Relaxed structures from a DFT study of these cases:
- an O vacancy near the interface of amorphous SiO2 on amorphous InGaZnO4
- an O vacancy with added F near the interface of amorphous SiO2 on amorphous InGaZnO4

They can include metastable forms and reference structures, such as a clean host or a free molecule. Learned potentials proposed many of the starting structures, and made any amorphous part.

A periodic cell (FGa20In20O150Si35Zn20, net moment 1 μB), relaxed in r2SCAN:
246
Lattice="11 0 0 0 11 0 0 0 26.3236" pbc="T T T"
O 6.898 4.551 0.034
O 4.766 10.304 0.043
Si 9.32 10.077 0.066
O 7.628 9.967 0.161
O 9.769 0.555 0.365
O 6.742 1.893 0.429
O 1.547 7.491 0.517
Zn 8.865 2.155 0.598
O 4.658 3.756 0.579
Zn 0.44 5.804 0.597
Ga 6.294 0.155 0.73
O 2.207 2.518 0.752
O 2.118 10.442 0.82
In 5.408 5.805 0.934
O 9.534 6.048 0.989
O 6.647 7.479 1.147
O 10.008 9.053 1.153
In 8.637 7.597 1.903
Ga 0.925 8.735 1.9
Zn 3.008 3.896 1.997
In 1.917 1.015 2.208
O 9.057 3.226 2.185
O 1.06 4.745 2.198
O 6.063 10.777 2.491
O 4.309 5.411 2.685
Zn 4.627 9.376 2.711
O 2.719 8.462 2.833
Ga 10.695 3.618 2.871
O 10.959 7.49 3.082
O 0.741 10.255 3.137
O 6.008 2.845 3.167
O 0.458 2.021 3.329
O 3.521 10.933 3.335
O 3.15 2.546 3.457
Zn 7.866 2.489 3.474
O 8.165 8.552 3.683
Ga 5.562 4.512 3.792
Zn 3.666 6.996 3.752
O 7.021 5.63 3.919
Zn 0.799 5.919 3.906
Zn 7.41 10.292 3.871
In 5.044 1.209 4.014
O 8.563 0.829 4.235
Ga 2.251 9.846 4.155
O 5.142 8.217 4.262
O 10.364 4.533 4.507
In 10.649 0.613 4.659
In 9.964 8.18 4.795
O 2.421 6.134 4.934
Zn 6.837 7.402 4.881
Ga 2.567 2.212 5.183
O 6.167 10.886 5.283
O 1.76 0.561 5.396
In 8.402 4.938 5.388
O 4.773 4.583 5.454
O 7.293 3.147 5.578
O 2.656 9.007 5.706
O 10.582 9.843 5.769
O 4.27 1.892 5.924
O 8.6 6.958 5.861
Zn 5.036 9.31 5.971
O 0.198 6.998 6.101
O 10.118 1.863 6.31
O 1.873 3.561 6.282
Zn 10.876 3.658 6.332
Ga 3.163 4.982 6.286
In 7.932 1.236 6.361
Ga 1.9 7.525 6.514
Ga 5.639 3.5 6.737
O 6.218 7.931 6.938
O 9.455 4.768 7.291
In 2.002 10.484 7.253
O 3.026 6.389 7.443
Ga 10.008 6.62 7.506
O 8.172 10.495 7.473
O 6.146 1.821 7.615
Zn 10.043 9.825 7.644
O 4.25 10.137 7.571
Ga 4.517 0.958 7.668
O 6.601 4.904 7.656
O 4.013 3.903 7.903
Ga 7.522 8.819 7.881
O 2.753 1.26 8.202
O 1.575 8.613 8.175
Zn 10.373 1.658 8.341
O 9.222 8.118 8.289
Ga 2.402 3.033 8.447
Zn 5.664 6.594 8.359
O 8.501 2.212 8.452
O 0.326 10.993 8.462
Ga 7.967 4.018 8.599
O 0.566 3.246 8.749
O 0.364 6.149 8.777
Ga 6.836 1.449 9.407
In 2.286 6.955 9.399
O 4.356 7.615 9.486
O 6.843 9.066 9.593
O 5.043 0.698 9.684
Ga 10.775 4.667 9.659
In 4.764 9.596 9.735
Zn 4.848 4.097 9.839
O 6.632 3.283 9.922
O 8.941 4.894 9.925
Zn 0.931 9.637 9.975
O 3.138 3.028 10.243
O 6.268 6.072 10.423
O 3.469 5.551 10.576
O 2.846 10.105 10.728
O 10.314 10.312 10.838
O 7.682 0.676 10.852
In 8.369 9.597 10.886
In 3.147 1.114 10.958
O 1.383 7.993 11.086
Ga 7.918 5.831 11.213
O 0.526 4.962 11.326
Ga 4.769 6.717 11.312
O 9.767 2.512 11.408
Zn 2.356 4.255 11.519
O 8.956 7.287 11.651
Ga 10.571 0.885 11.8
In 7.735 2.651 11.802
O 1.27 1.586 11.944
O 4.757 8.484 12.034
O 5.706 2.495 12.341
In 0.134 6.894 12.344
Zn 10.559 3.827 12.613
O 7.605 4.632 12.582
In 2.693 8.919 12.715
O 7.569 9.453 12.807
O 3.599 1.094 13.041
O 4.562 5.705 13.069
O 9.923 0.046 13.384
O 2.443 4.155 13.447
O 2.18 6.853 13.387
Si 5.103 1.519 13.525
Zn 8.505 7.879 13.544
Ga 5.753 9.182 13.517
O 5.925 0.116 13.637
O 10.209 5.493 13.639
Zn 7.906 0.193 13.66
O 10.397 8.38 13.682
O 1.365 10.152 13.739
In 5.951 4.204 13.887
Si 3.108 5.607 13.884
In 1.892 2.017 13.967
O 8.205 2.078 13.991
O 10.845 2.672 14.14
Si 10.829 9.879 14.123
O 6.646 7.743 14.394
O 4.075 9.197 14.5
O 5.094 2.514 14.773
Si 9.447 2.525 14.963
Si 9.733 5.43 15.184
O 8.642 6.631 15.433
O 9.055 4.004 15.517
O 6.343 5.286 15.526
O 3.411 5.62 15.475
Si 6.985 6.718 15.622
O 10.369 10.02 15.686
O 2.14 2.059 15.942
O 0.024 5.627 16.121
Si 4.047 9.695 16.061
O 9.7 1.531 16.211
O 5.392 10.569 16.255
O 2.747 10.553 16.46
O 7.908 10.717 16.503
Si 9.51 10.986 16.652
Si 3.584 5.08 16.997
O 6.598 7.392 17.038
Si 2.491 1.035 17.107
O 4.457 3.748 17.064
O 4.169 8.474 17.103
Si 6.513 0.157 17.238
O 6.342 1.761 17.375
O 2.086 4.832 17.591
Si 0.583 5.421 17.608
Si 5.004 2.518 17.927
Si 5.206 7.498 17.866
O 3.812 1.425 17.984
O 4.372 6.124 17.964
O 1.282 0.979 18.178
O 0.631 6.919 18.25
O 9.974 10.732 18.17
O 10.578 4.491 18.484
O 6.418 10.517 18.723
Si 10.971 0.673 19.036
O 10.095 2.008 19.336
O 5.67 8.066 19.32
O 5.411 3.07 19.407
Si 1.118 7.265 19.738
O 2.329 8.32 19.743
Si 10.329 3.536 19.768
Si 5.8 9.595 19.888
O 4.274 9.977 20.297
O 10.745 7.837 20.447
O 0.401 10.926 20.392
O 3.126 3.729 20.481
O 1.663 5.944 20.469
O 0.631 3.528 20.703
Si 4.721 3.788 20.664
O 9.097 4.069 20.7
O 5.112 5.359 20.814
Si 3.248 8.908 20.939
Si 1.846 4.475 21.09
O 6.654 9.764 21.241
O 3.995 7.684 21.718
O 2.274 9.713 21.934
Si 0.924 10.591 21.867
O 5.072 3.022 22.037
Si 4.958 6.416 22.029
Si 8.844 3.938 22.294
O 6.454 6.927 22.338
F 1.226 0.953 22.595
O 7.624 2.935 22.588
O 1.944 4.695 22.683
O 10.822 9.761 22.671
O 8.874 8.001 22.834
Si 6.738 10.335 22.769
O 6.066 0.801 22.922
Si 6.163 2.4 23.034
O 10.2 3.452 23.024
O 8.495 5.379 23.011
O 8.329 10.57 23.042
Si 7.804 6.857 23.186
O 4.369 5.589 23.323
Si 9.427 9.437 23.366
O 6.092 9.314 23.819
Si 2.929 5.066 23.895
O 5.812 2.889 24.541
Si 10.581 3.472 24.603
O 2.358 6.354 24.715
O 2.988 3.71 24.799
O 7.509 6.893 24.796
O 0.739 2.395 24.906
O 9.679 9.395 24.96
O 2.996 0.934 25.139
O 2.833 9.092 25.081
O 10.898 4.974 25.175
O 9.14 3.197 25.338
Si 2.266 2.387 25.454
In 8.693 5.292 25.623
In 6.174 8.45 25.639
Si 2.748 7.577 25.708
Si 3.162 10.483 25.901
Si 5.97 3.214 26.118
O 4.299 7.279 26.195

A periodic cell (FGa20In20O150Si35Zn20, net moment 1 μB), relaxed in r2SCAN:
246
Lattice="11 0 0 0 11 0 0 0 26.3236" pbc="T T T"
O 6.916 4.537 0.057
Si 9.306 10.068 0.071
O 4.748 10.28 0.069
O 7.613 9.957 0.155
O 9.749 0.546 0.38
O 6.727 1.882 0.419
O 1.544 7.466 0.504
Zn 8.849 2.151 0.59
O 4.651 3.762 0.552
Zn 0.445 5.78 0.6
Ga 6.281 0.145 0.731
O 2.211 2.497 0.741
O 2.092 10.418 0.81
In 5.412 5.795 0.938
O 9.537 6.039 0.966
O 6.642 7.471 1.154
O 10 9.043 1.151
In 8.638 7.579 1.896
Ga 0.925 8.725 1.885
Zn 3.005 3.882 1.99
In 1.906 0.999 2.203
O 9.053 3.221 2.176
O 1.062 4.729 2.202
O 6.061 10.775 2.494
O 4.305 5.397 2.683
Zn 4.626 9.368 2.702
O 2.714 8.45 2.825
Ga 10.69 3.607 2.869
O 10.955 7.476 3.071
O 0.735 10.241 3.136
O 6.002 2.838 3.164
O 0.449 2.008 3.321
O 3.514 10.923 3.325
O 3.143 2.535 3.451
Zn 7.861 2.481 3.465
Zn 3.666 6.987 3.747
O 8.164 8.548 3.673
Ga 5.559 4.505 3.793
O 7.018 5.627 3.913
Zn 0.798 5.91 3.905
Zn 7.408 10.287 3.873
In 5.036 1.201 4.012
Ga 2.248 9.833 4.148
O 8.557 0.828 4.237
O 5.138 8.213 4.259
O 10.36 4.524 4.504
In 10.644 0.609 4.661
In 9.963 8.178 4.783
O 2.418 6.133 4.933
Zn 6.835 7.402 4.875
Ga 2.562 2.211 5.18
O 6.161 10.882 5.283
O 1.754 0.56 5.394
In 8.399 4.937 5.382
O 4.768 4.582 5.453
O 7.286 3.15 5.577
O 2.659 9.006 5.704
O 10.581 9.836 5.764
O 4.264 1.889 5.92
O 8.596 6.958 5.851
Zn 5.027 9.308 5.972
O 0.195 6.997 6.094
O 10.111 1.861 6.313
O 1.868 3.561 6.279
Zn 10.87 3.656 6.338
Ga 3.159 4.984 6.287
In 7.925 1.241 6.362
Ga 1.895 7.526 6.512
Ga 5.637 3.507 6.739
O 6.214 7.937 6.94
O 9.448 4.772 7.289
In 2 10.487 7.251
O 3.021 6.393 7.444
Ga 10.002 6.624 7.499
O 8.175 10.501 7.469
O 6.14 1.828 7.617
Zn 10.043 9.82 7.639
O 4.245 10.144 7.574
Ga 4.51 0.965 7.666
O 6.594 4.913 7.656
O 4.006 3.905 7.9
Ga 7.515 8.83 7.882
O 2.746 1.266 8.201
O 1.565 8.618 8.167
Zn 10.361 1.658 8.346
O 9.213 8.119 8.284
Ga 2.392 3.038 8.443
Zn 5.659 6.609 8.364
O 8.493 2.223 8.459
O 0.32 10.995 8.461
Ga 7.962 4.031 8.598
O 0.554 3.253 8.744
O 0.359 6.155 8.77
Ga 6.825 1.466 9.416
In 2.276 6.968 9.398
O 4.345 7.633 9.488
O 6.838 9.091 9.593
O 5.035 0.713 9.689
Ga 10.77 4.677 9.658
In 4.755 9.611 9.744
Zn 4.836 4.111 9.834
O 6.621 3.302 9.922
O 8.935 4.91 9.926
Zn 0.922 9.658 9.979
O 3.125 3.043 10.24
O 6.266 6.106 10.419
O 3.47 5.564 10.573
O 2.834 10.124 10.734
O 7.674 0.701 10.867
In 8.363 9.619 10.888
O 10.307 10.335 10.851
In 3.139 1.131 10.96
O 1.374 8.014 11.083
Ga 7.916 5.861 11.209
O 0.526 4.983 11.319
Ga 4.763 6.738 11.313
O 9.767 2.532 11.415
Zn 2.353 4.274 11.518
O 8.956 7.318 11.648
Ga 10.566 0.904 11.817
In 7.734 2.689 11.8
O 1.266 1.603 11.954
O 4.745 8.509 12.035
O 5.703 2.517 12.342
In 0.126 6.923 12.343
Zn 10.576 3.843 12.615
O 7.592 4.666 12.578
In 2.681 8.947 12.726
O 7.563 9.479 12.809
O 3.596 1.11 13.041
O 4.548 5.728 13.07
O 9.916 0.07 13.405
O 2.431 4.175 13.447
O 2.169 6.877 13.382
Si 5.099 1.541 13.525
Zn 8.5 7.907 13.543
Ga 5.744 9.205 13.519
O 5.923 0.139 13.64
Zn 7.901 0.235 13.632
O 10.212 5.513 13.625
O 10.392 8.408 13.702
O 1.356 10.178 13.767
In 5.937 4.227 13.881
Si 3.092 5.63 13.885
In 1.893 2.03 13.977
O 8.202 2.121 13.992
O 10.847 2.686 14.145
Si 10.819 9.905 14.155
O 6.625 7.746 14.368
O 4.067 9.214 14.511
O 5.082 2.537 14.772
Si 9.446 2.559 14.968
Si 9.747 5.476 15.174
O 8.633 6.662 15.401
O 9.09 4.045 15.527
O 6.346 5.295 15.525
O 3.386 5.645 15.475
Si 6.978 6.733 15.602
O 10.36 10.055 15.721
O 2.146 2.069 15.951
O 0.039 5.745 16.094
Si 4.049 9.706 16.075
O 9.67 1.561 16.215
O 5.402 10.575 16.248
O 2.754 10.567 16.489
O 7.91 10.712 16.598
Si 9.504 0.026 16.693
Si 3.553 5.111 17.001
O 6.604 7.421 17.012
Si 2.513 1.059 17.122
O 4.39 3.752 17.05
O 4.173 8.489 17.124
Si 6.49 0.169 17.266
O 6.345 1.781 17.355
O 2.051 4.937 17.619
Si 0.547 5.53 17.603
Si 5.013 2.552 17.904
O 4.41 6.117 17.942
Si 5.222 7.498 17.858
O 3.842 1.436 17.992
O 1.318 1.03 18.212
O 9.994 10.843 18.217
O 0.534 6.985 18.312
O 10.47 4.61 18.397
O 6.304 10.551 18.755
Si 10.978 0.827 19.053
O 10.136 2.181 19.297
O 5.711 8.038 19.314
O 5.471 3.145 19.356
Si 10.315 3.716 19.728
Si 0.859 7.432 19.811
O 2.447 7.749 19.879
Si 5.718 9.567 19.89
O 0.025 8.733 20.282
O 4.15 9.808 20.253
O 3.16 3.513 20.443
O 0.37 0.257 20.513
Si 4.738 3.768 20.637
O 0.673 3.88 20.562
O 9.092 4.133 20.723
O 4.976 5.361 20.836
O 0.303 6.392 20.959
Si 3.218 8.688 20.959
O 6.54 9.78 21.257
Si 0.564 9.881 21.313
Si 1.933 3.583 21.469
O 2.084 9.531 21.748
O 4.062 7.679 21.91
O 5.159 3.041 22.009
Si 4.983 6.363 22.103
F 1.834 2.204 22.228
Si 8.892 3.932 22.314
O 6.516 6.823 22.303
O 7.689 2.901 22.607
O 2.127 4.755 22.562
O 10.729 9.883 22.669
O 8.885 7.986 22.822
Si 6.649 10.319 22.791
O 6.03 0.807 22.962
Si 6.208 2.401 23.038
O 10.271 3.436 23.005
O 8.547 5.346 23.1
O 8.236 10.532 23.078
Si 7.835 6.828 23.201
O 4.475 5.547 23.437
Si 9.374 9.442 23.382
O 6.001 9.283 23.824
Si 2.984 5.05 23.896
O 5.84 2.919 24.53
Si 10.595 3.425 24.607
O 2.369 6.331 24.692
O 2.961 3.671 24.767
O 7.517 6.9 24.801
O 0.731 2.321 24.901
O 9.665 9.39 24.963
O 2.999 0.901 25.133
O 2.831 9.067 25.075
O 10.929 4.912 25.197
O 9.135 3.163 25.304
Si 2.262 2.348 25.444
In 8.702 5.266 25.605
In 6.157 8.432 25.645
Si 2.747 7.551 25.697
Si 3.149 10.453 25.9
Si 5.974 3.216 26.113
O 4.292 7.258 26.201

A periodic cell (FGa20In20O150Si35Zn20, charge +1), relaxed in HSE06:
246
Lattice="11 0 0 0 11 0 0 0 26.3236" pbc="T T T"
O 9.923 0.632 0.073
O 7.759 10.106 0.255
O 6.921 2.004 0.36
Zn 9.069 2.237 0.47
O 4.711 3.699 0.609
O 1.522 7.597 0.57
O 2.174 2.48 0.7
O 9.663 6.191 0.718
Ga 6.394 0.302 0.759
Zn 0.531 5.899 0.797
O 6.869 7.364 0.835
O 2.579 10.528 0.853
In 5.348 5.912 0.963
O 4.264 7.907 1.033
O 10.07 9.141 1.107
In 8.739 7.621 1.841
Zn 3.022 3.824 1.986
O 9.095 3.212 2.114
Ga 0.766 8.676 2.066
In 1.972 0.966 2.214
O 1.058 4.727 2.239
O 5.988 10.789 2.431
Zn 4.5 9.273 2.54
O 4.272 5.354 2.66
Ga 10.703 3.579 2.89
O 10.688 7.394 3.057
O 2.343 8.321 3.06
O 0.715 10.317 3.058
O 5.963 2.743 3.161
O 0.467 1.99 3.305
O 3.133 2.434 3.421
Zn 7.84 2.463 3.365
O 3.509 10.771 3.405
O 8.085 8.548 3.55
Ga 5.506 4.411 3.766
O 6.966 5.521 3.796
Zn 3.569 6.946 3.751
Zn 7.349 10.288 3.806
In 5.002 1.105 4.014
Zn 0.674 5.91 4.04
O 8.526 0.819 4.158
O 5.053 8.17 4.182
Ga 2.149 9.824 4.231
O 10.287 4.484 4.494
In 10.597 0.603 4.618
Zn 6.732 7.333 4.684
In 9.774 8.138 4.829
O 2.351 6.08 4.96
Ga 2.526 2.142 5.17
O 6.155 10.83 5.262
O 1.697 0.5 5.391
O 4.712 4.525 5.425
In 8.319 4.907 5.363
O 7.237 3.126 5.561
O 10.561 9.786 5.642
O 8.39 6.923 5.723
O 2.609 8.966 5.767
O 4.223 1.823 5.889
Zn 5.001 9.25 5.948
O 0.103 6.961 6.07
O 1.814 3.506 6.216
In 7.874 1.211 6.319
O 10.047 1.817 6.27
Zn 10.817 3.606 6.34
Ga 3.108 4.919 6.294
Ga 1.83 7.474 6.518
Ga 5.599 3.475 6.719
O 6.151 7.931 6.975
O 9.399 4.77 7.242
In 1.991 10.424 7.281
O 8.184 10.446 7.352
O 2.928 6.323 7.45
Zn 10.037 9.769 7.543
Ga 4.47 0.931 7.645
O 6.093 1.797 7.589
O 6.545 4.865 7.647
Ga 10.029 6.547 7.564
O 4.222 10.114 7.563
Ga 7.489 8.816 7.847
O 3.939 3.842 7.87
O 2.706 1.22 8.156
O 9.187 8.065 8.166
O 1.497 8.552 8.178
Zn 10.303 1.592 8.311
O 8.44 2.192 8.417
Zn 5.671 6.596 8.376
O 0.278 10.936 8.411
Ga 2.346 2.97 8.453
Ga 7.914 3.99 8.584
O 0.508 3.197 8.704
O 0.35 6.071 8.8
Ga 6.756 1.469 9.395
In 2.269 6.923 9.402
O 4.319 7.602 9.494
O 6.844 9.125 9.565
O 4.99 0.682 9.668
Ga 10.748 4.588 9.683
In 4.736 9.58 9.701
Zn 4.783 4.051 9.808
O 6.579 3.284 9.912
O 8.917 4.854 9.889
Zn 0.875 9.596 9.981
O 3.078 2.972 10.231
O 6.28 6.114 10.406
O 3.479 5.508 10.559
O 2.82 10.082 10.709
O 7.635 0.716 10.816
O 10.271 10.339 10.817
In 8.309 9.701 10.895
In 3.116 1.075 10.994
O 1.36 7.949 11.075
Ga 7.91 5.793 11.194
O 0.516 4.913 11.324
Ga 4.764 6.695 11.3
O 9.758 2.495 11.421
Zn 2.354 4.23 11.522
O 8.973 7.203 11.659
Ga 10.57 0.878 11.828
In 7.73 2.62 11.812
O 1.266 1.566 11.986
O 4.73 8.454 12.033
O 5.708 2.465 12.34
In 0.109 6.852 12.329
Zn 10.566 3.794 12.639
O 7.586 4.593 12.556
In 2.675 8.863 12.696
O 7.553 9.451 12.802
O 3.591 1.093 13.055
O 4.552 5.672 13.058
O 9.903 0.01 13.375
O 2.176 6.813 13.358
Si 5.102 1.501 13.523
O 2.451 4.122 13.452
Zn 8.487 7.855 13.498
Ga 5.729 9.159 13.504
O 5.913 0.095 13.639
O 10.385 8.347 13.641
O 10.275 5.453 13.677
O 1.353 10.099 13.695
Zn 7.889 0.16 13.793
In 5.94 4.183 13.864
Si 3.103 5.581 13.875
In 1.907 2.011 14.009
O 8.226 2.072 14.012
Si 10.822 9.835 14.078
O 10.861 2.632 14.152
O 6.628 7.725 14.374
O 4.047 9.17 14.486
O 5.093 2.503 14.759
Si 9.469 2.514 14.979
Si 9.759 5.434 15.204
O 8.633 6.609 15.372
O 6.346 5.259 15.492
O 3.386 5.605 15.467
O 9.125 3.993 15.556
Si 6.987 6.689 15.582
O 10.363 9.97 15.638
O 2.061 1.946 15.994
Si 4.026 9.642 16.048
O 9.718 1.494 16.208
O 10.992 5.75 16.193
O 5.351 10.548 16.219
O 7.875 10.737 16.323
O 2.732 10.469 16.516
Si 9.485 10.94 16.568
O 4.375 3.7 17.039
Si 3.564 5.069 16.984
O 6.635 7.347 17.011
Si 6.504 0.143 17.14
O 4.207 8.416 17.07
Si 2.449 0.945 17.162
O 6.298 1.733 17.316
O 2.067 4.876 17.608
Si 0.536 5.388 17.651
Si 5.245 7.447 17.831
Si 4.97 2.486 17.889
O 4.421 6.07 17.933
O 3.776 1.395 18.01
O 9.882 10.61 18.084
O 1.245 0.818 18.253
O 10.53 4.313 18.344
O 0.5 6.729 18.557
O 6.51 10.471 18.61
Si 10.858 0.521 18.996
O 9.97 1.857 19.264
O 5.48 3.085 19.331
O 5.733 8.035 19.275
Si 10.281 3.381 19.627
O 2.588 7.962 19.65
Si 5.86 9.583 19.777
Si 1.231 7.12 19.921
O 4.319 9.961 20.138
O 3.178 3.62 20.272
O 0.126 10.748 20.378
O 0.645 3.308 20.468
Si 4.751 3.785 20.571
O 9.132 3.988 20.627
O 4.965 5.381 20.777
O 1.597 5.772 20.769
O 0.273 8.099 20.779
Si 3.337 8.86 20.778
Si 1.859 4.195 20.943
O 6.695 9.815 21.133
Si 0.624 9.581 21.353
O 2.215 9.659 21.618
O 4.107 7.806 21.74
O 5.184 3.095 21.965
Si 4.884 6.431 21.992
Si 8.909 3.977 22.22
O 6.425 6.783 22.293
F 2.041 3.885 22.486
O 8.843 8.075 22.637
Si 6.829 10.395 22.642
O 7.72 2.998 22.675
O 6.146 0.85 22.836
O 10.9 9.745 22.775
O 10.311 3.565 22.938
O 8.613 5.452 22.865
O 8.421 10.644 22.908
Si 6.223 2.443 22.995
Si 7.834 6.887 23.016
O 4.102 5.703 23.253
Si 9.426 9.452 23.302
O 6.268 9.324 23.693
O 1.495 5.763 24.09
Si 10.879 3.57 24.43
Si 3.079 5.28 24.411
O 5.831 2.894 24.508
O 7.582 6.966 24.619
O 0.906 2.382 24.698
O 3.082 3.741 24.86
O 9.522 9.328 24.912
O 3.125 0.956 25.04
O 0.582 5.064 24.956
O 3.148 9.025 25.225
Si 2.372 2.363 25.424
O 9.615 3.623 25.443
In 8.556 5.431 25.582
In 6.534 8.667 25.558
O 3.494 6.277 25.688
Si 3.453 10.55 25.839
Si 5.994 3.244 26.086
O 5.091 10.479 26.066
O 6.823 4.649 26.245
Si 3.028 7.792 26.299
Si 9.417 10.146 26.318

A periodic cell (FGa20In20O150Si35Zn20, net moment 1 μB), relaxed in HSE06:
246
Lattice="11 0 0 0 11 0 0 0 26.3236" pbc="T T T"
O 4.736 10.351 0.01
Si 9.287 10.069 0.096
O 7.599 9.97 0.193
O 9.739 0.545 0.368
O 6.689 1.901 0.425
Zn 0.447 5.794 0.544
Zn 8.823 2.141 0.581
O 4.613 3.769 0.56
O 1.546 7.508 0.562
Ga 6.245 0.16 0.719
O 2.131 2.502 0.692
O 2.123 10.459 0.819
In 5.404 5.8 0.937
O 9.552 6.025 1.002
O 6.723 7.408 1.093
O 9.983 9.059 1.185
In 8.666 7.576 1.912
Ga 0.908 8.732 1.934
Zn 2.987 3.871 1.953
In 1.895 1.018 2.188
O 9.042 3.213 2.17
O 1.045 4.734 2.172
O 6.028 10.773 2.482
O 4.319 5.412 2.683
Zn 4.585 9.391 2.739
Ga 10.68 3.611 2.847
O 2.696 8.473 2.864
O 10.935 7.489 3.099
O 0.73 10.263 3.129
O 5.984 2.835 3.194
O 0.43 2.009 3.304
O 3.113 2.536 3.426
O 3.493 10.946 3.356
Zn 7.849 2.491 3.462
O 8.155 8.544 3.669
Ga 5.541 4.504 3.804
Zn 3.65 6.994 3.757
Zn 7.4 10.295 3.847
O 7.008 5.604 3.93
Zn 0.792 5.906 3.881
In 5.03 1.196 4.015
O 8.543 0.836 4.234
Ga 2.22 9.867 4.174
O 5.129 8.213 4.269
O 10.348 4.525 4.485
In 10.625 0.621 4.645
In 9.938 8.169 4.802
O 2.4 6.133 4.934
Zn 6.83 7.391 4.858
Ga 2.55 2.199 5.159
O 6.161 10.887 5.269
O 1.726 0.559 5.397
In 8.406 4.937 5.379
O 4.751 4.575 5.464
O 7.288 3.164 5.593
O 2.611 9.014 5.719
O 10.539 9.848 5.727
O 8.584 6.946 5.84
O 4.244 1.874 5.899
Zn 5.056 9.311 5.976
O 0.179 7.017 6.114
O 1.859 3.553 6.244
O 10.097 1.866 6.296
Zn 10.868 3.656 6.313
Ga 3.133 4.971 6.28
In 7.919 1.249 6.352
Ga 1.881 7.526 6.524
Ga 5.637 3.518 6.745
O 6.231 7.946 6.956
O 9.449 4.779 7.285
In 1.994 10.483 7.257
O 2.977 6.367 7.445
Ga 10.008 6.619 7.516
O 8.165 10.515 7.457
Ga 4.502 0.962 7.641
O 6.122 1.834 7.604
Zn 10.034 9.835 7.607
O 4.245 10.143 7.561
O 6.586 4.899 7.686
O 3.986 3.884 7.901
Ga 7.527 8.845 7.885
O 2.746 1.252 8.182
O 1.589 8.618 8.195
Zn 10.362 1.66 8.324
O 9.217 8.127 8.261
O 8.481 2.216 8.441
Zn 5.706 6.613 8.384
O 0.314 10.986 8.445
Ga 2.396 3.011 8.465
Ga 7.965 4.016 8.602
O 0.566 3.25 8.739
O 0.359 6.16 8.792
Ga 6.81 1.466 9.398
In 2.298 6.952 9.401
O 4.361 7.614 9.483
O 6.849 9.103 9.593
O 5.035 0.693 9.673
Ga 10.788 4.67 9.66
In 4.755 9.596 9.706
Zn 4.831 4.071 9.822
O 6.624 3.286 9.93
O 8.954 4.872 9.927
Zn 0.931 9.621 9.983
O 3.127 3.002 10.256
O 6.311 6.116 10.433
O 3.502 5.542 10.571
O 2.866 10.1 10.736
O 7.672 0.702 10.833
O 10.312 10.319 10.84
In 8.356 9.664 10.882
In 3.167 1.098 10.989
O 1.406 7.972 11.099
Ga 7.948 5.82 11.222
O 0.547 4.951 11.322
Ga 4.794 6.707 11.311
O 9.781 2.482 11.429
Zn 2.381 4.265 11.533
O 9.001 7.249 11.677
Ga 10.598 0.87 11.831
In 7.756 2.643 11.802
O 1.296 1.557 11.97
O 4.775 8.462 12.028
O 5.748 2.478 12.363
In 0.15 6.887 12.356
Zn 10.578 3.814 12.609
O 7.617 4.611 12.574
In 2.72 8.882 12.718
O 7.593 9.458 12.797
O 3.631 1.11 13.057
O 4.58 5.683 13.083
O 9.949 0.02 13.401
O 2.21 6.83 13.392
Si 5.138 1.513 13.543
O 2.475 4.139 13.466
Zn 8.535 7.879 13.538
Ga 5.794 9.16 13.494
O 10.264 5.473 13.646
O 5.951 0.107 13.663
Zn 7.93 0.193 13.707
O 10.422 8.367 13.714
O 1.39 10.106 13.728
In 5.976 4.197 13.89
Si 3.134 5.593 13.909
In 1.92 2.022 13.976
O 8.253 2.078 14.015
O 10.879 2.664 14.135
Si 10.862 9.862 14.142
O 6.696 7.753 14.419
O 4.145 9.14 14.47
O 5.123 2.516 14.781
Si 9.498 2.528 14.978
Si 9.788 5.434 15.186
O 8.681 6.615 15.406
O 9.129 4.007 15.539
O 6.373 5.284 15.514
O 3.418 5.606 15.502
Si 7.038 6.701 15.624
O 10.397 10.044 15.704
O 1.998 1.835 15.947
Si 4.125 9.582 16.037
O 0.061 5.702 16.123
O 9.754 1.549 16.233
O 5.421 10.512 16.288
O 2.772 10.351 16.391
O 7.917 10.808 16.544
Si 9.535 0.015 16.661
Si 3.57 5.094 17.037
O 4.28 8.346 17.044
Si 2.417 0.785 17.053
O 4.264 3.658 17.084
O 6.712 7.335 17.07
Si 6.497 0.163 17.28
O 6.211 1.745 17.445
Si 0.562 5.591 17.638
O 2.071 5.017 17.671
O 3.695 1.273 17.934
Si 5.31 7.429 17.876
Si 4.82 2.435 17.952
O 4.505 6.038 17.975
O 1.176 0.486 18.083
O 0.544 7.09 18.247
O 9.844 10.617 18.223
O 10.533 4.681 18.503
O 6.465 10.505 18.756
O 10.487 2.163 19.266
O 5.743 8.05 19.317
O 5.122 2.983 19.449
Si 0.713 1.135 19.485
O 2.576 8.253 19.519
Si 1.128 7.54 19.665
Si 10.345 3.688 19.761
Si 5.882 9.564 19.921
F 2.003 1.881 20.007
O 0.13 8.543 20.435
O 4.372 9.933 20.389
O 8.981 3.951 20.609
O 3.077 4.237 20.562
O 1.367 6.271 20.612
O 0.361 0.115 20.657
Si 4.615 3.812 20.718
O 0.52 3.878 20.823
O 5.371 5.24 20.919
Si 3.334 8.793 20.85
Si 1.73 4.827 21.18
O 6.754 9.73 21.26
Si 0.639 9.735 21.408
O 4.025 7.544 21.63
O 2.202 9.486 21.773
Si 5.023 6.346 22.047
O 4.84 2.925 22.053
Si 8.732 3.911 22.213
O 6.443 6.983 22.421
O 7.429 3.028 22.52
O 1.839 4.924 22.776
O 8.886 8.016 22.816
O 10.852 9.748 22.795
Si 6.769 10.335 22.779
O 6.062 0.786 22.868
O 8.506 5.397 22.856
Si 6.027 2.383 22.999
O 10.045 3.367 22.983
O 8.349 10.584 23.091
Si 7.846 6.845 23.163
O 4.361 5.558 23.332
Si 9.422 9.431 23.418
Si 2.921 5.082 23.938
O 6.119 9.344 23.854
O 5.722 2.83 24.531
Si 10.504 3.45 24.537
O 2.944 3.668 24.741
O 0.688 2.383 24.793
O 7.591 6.856 24.776
O 2.426 6.307 24.88
O 9.625 9.347 25.01
O 2.92 0.914 25.081
O 10.836 4.948 25.12
O 2.822 9.08 25.099
O 9.096 3.19 25.333
Si 2.197 2.364 25.396
In 6.243 8.422 25.629
In 8.677 5.266 25.671
Si 2.774 7.599 25.787
Si 3.139 10.493 25.882
Si 5.91 3.203 26.089
O 6.837 4.542 26.297
O 4.33 7.343 26.278
